Relaxed structures: P4/nmm SnO(001) on P-4m2 InGaP2(100) [zincblende (110)]

3 cells of SnO(001) on 2 of InGaP2(100), with [100] along [010]; the film is strained by +4.9% and +0.2% in the plane and −0.6% along its normal. The learned potential PET-MAD placed the film on the substrate, for up to three pairs of terminations. DFT then relaxed up to 6 Å on each side of the interface, with the rest of the substrate held and the rest of the film rigid, and the same atoms of each slab alone.

The interface (12 Ga, 12 In, 30 O, 24 P and 30 Sn atoms), relaxed in r2SCAN+rVV10:
108
Lattice="3.9847 0 0 0 11.4185 0 0 0 60.48" pbc="T T F"
P 1.987 3.951 7.322
P 1.987 9.66 7.322
In 3.978 5.305 7.889
In 3.978 11.014 7.889
Ga 1.994 2.845 9.432
Ga 1.994 8.554 9.432
P 0.001 1.534 9.461
P 0.001 7.243 9.461
P 1.992 4.134 11.461
In 0.001 5.697 11.494
P 1.992 9.843 11.461
In 0.001 11.406 11.494
P 0 1.548 13.462
Ga 1.992 2.855 13.462
P 0 7.257 13.462
Ga 1.992 8.564 13.462
In 0 0 15.455
P 1.992 4.161 15.455
In 0 5.709 15.455
P 1.992 9.87 15.455
P 0 1.548 17.447
Ga 1.992 2.855 17.447
P 0 7.257 17.447
Ga 1.992 8.564 17.447
In 0 0 19.439
P 1.992 4.161 19.439
In 0 5.709 19.439
P 1.992 9.87 19.439
P 0 1.548 21.432
Ga 1.992 2.855 21.432
P 0 7.257 21.432
Ga 1.992 8.564 21.432
In 0 0 23.424
P 1.992 4.161 23.424
In 0 5.709 23.424
P 1.992 9.87 23.424
Ga 1.991 8.468 25.338
P 3.984 1.617 25.399
Ga 1.991 2.921 25.446
P 3.984 7.163 25.489
P 1.99 9.929 27.162
In 3.983 0.009 27.329
P 1.99 4.156 27.535
In 3.983 5.752 27.658
Ga 1.99 8.628 29.055
Ga 1.99 2.417 29.164
P 3.982 1.159 29.534
P 3.982 7.451 29.608
Sn 1.99 10.173 31.511
Sn 1.989 6.264 31.735
Sn 1.989 2.708 31.886
O 3.982 10.179 32.526
O 1.989 0.651 32.677
O 1.991 8.284 32.712
O 3.982 2.572 32.835
O 3.982 6.294 32.952
O 1.988 4.353 33.197
Sn 3.981 0.579 33.794
Sn 3.983 8.286 33.816
Sn 3.981 4.48 34.158
Sn 1.989 2.534 36.434
Sn 1.989 6.34 36.434
Sn 1.989 10.146 36.434
O 3.982 2.532 37.523
O 3.982 6.338 37.523
O 3.982 10.145 37.523
O 1.988 0.631 37.592
O 1.988 4.437 37.592
O 1.988 8.243 37.592
Sn 3.981 0.63 38.678
Sn 3.981 4.436 38.678
Sn 3.981 8.242 38.678
Sn 1.989 2.534 41.175
Sn 1.989 6.34 41.175
Sn 1.989 10.146 41.175
O 1.988 0.631 42.333
O 3.982 2.532 42.263
O 1.988 4.437 42.333
O 3.982 6.338 42.263
O 1.988 8.243 42.333
O 3.982 10.145 42.263
Sn 3.981 0.63 43.419
Sn 3.981 4.436 43.419
Sn 3.981 8.242 43.419
Sn 1.989 2.534 45.916
Sn 1.989 6.34 45.916
Sn 1.989 10.146 45.916
O 3.982 2.532 47.004
O 3.982 6.338 47.004
O 3.982 10.145 47.004
O 1.988 0.631 47.074
O 1.988 4.437 47.074
O 1.988 8.243 47.074
Sn 3.981 0.63 48.16
Sn 3.981 4.436 48.16
Sn 3.981 8.242 48.16
Sn 1.986 2.536 50.805
Sn 1.986 6.342 50.805
Sn 1.986 10.148 50.805
O 3.977 2.537 51.887
O 3.977 6.343 51.887
O 3.977 10.149 51.887
O 1.982 0.633 51.97
O 1.982 4.44 51.97
O 1.982 8.246 51.97
Sn 3.977 0.633 53.054
Sn 3.977 4.44 53.054
Sn 3.977 8.246 53.054

The strained slab of P4/nmm SnO(001) alone (30 O and 30 Sn atoms), relaxed in r2SCAN+rVV10:
60
Lattice="3.9847 0 0 0 11.4185 0 0 0 34.56" pbc="T T F"
Sn 1.988 2.537 6.598
Sn 1.988 6.343 6.598
Sn 1.988 10.149 6.598
O 3.98 2.538 7.68
O 3.98 6.344 7.68
O 3.98 10.15 7.68
O 1.988 0.634 7.762
O 1.988 4.44 7.762
O 1.988 8.246 7.762
Sn 3.981 0.634 8.843
Sn 3.98 4.441 8.843
Sn 3.981 8.247 8.843
Sn 1.991 2.536 11.421
Sn 1.991 6.342 11.421
Sn 1.991 10.149 11.421
O 3.984 2.534 12.509
O 3.984 6.34 12.509
O 3.984 10.146 12.509
O 1.991 0.633 12.579
O 1.991 4.439 12.579
O 1.991 8.245 12.579
Sn 3.983 0.632 13.664
Sn 3.983 4.438 13.664
Sn 3.983 8.244 13.664
Sn 1.991 2.536 16.162
Sn 1.991 6.342 16.162
Sn 1.991 10.149 16.162
O 3.984 2.534 17.25
O 3.984 6.34 17.25
O 3.984 10.146 17.25
O 1.991 0.633 17.32
O 1.991 4.439 17.32
O 1.991 8.245 17.32
Sn 3.983 0.632 18.405
Sn 3.983 4.438 18.405
Sn 3.983 8.244 18.405
Sn 1.991 2.536 20.902
Sn 1.991 6.342 20.902
Sn 1.991 10.149 20.902
O 3.984 2.534 21.991
O 3.984 6.34 21.991
O 3.984 10.146 21.991
O 1.991 0.633 22.061
O 1.991 4.439 22.061
O 1.991 8.245 22.061
Sn 3.983 0.632 23.146
Sn 3.983 4.438 23.146
Sn 3.983 8.244 23.146
Sn 1.988 2.538 25.791
Sn 1.988 6.344 25.791
Sn 1.988 10.15 25.791
O 3.979 2.538 26.874
O 3.979 6.345 26.874
O 3.979 10.151 26.874
O 1.985 0.635 26.956
O 1.985 4.442 26.956
O 1.985 8.248 26.956
Sn 3.979 0.635 28.041
Sn 3.979 4.442 28.041
Sn 3.979 8.248 28.041
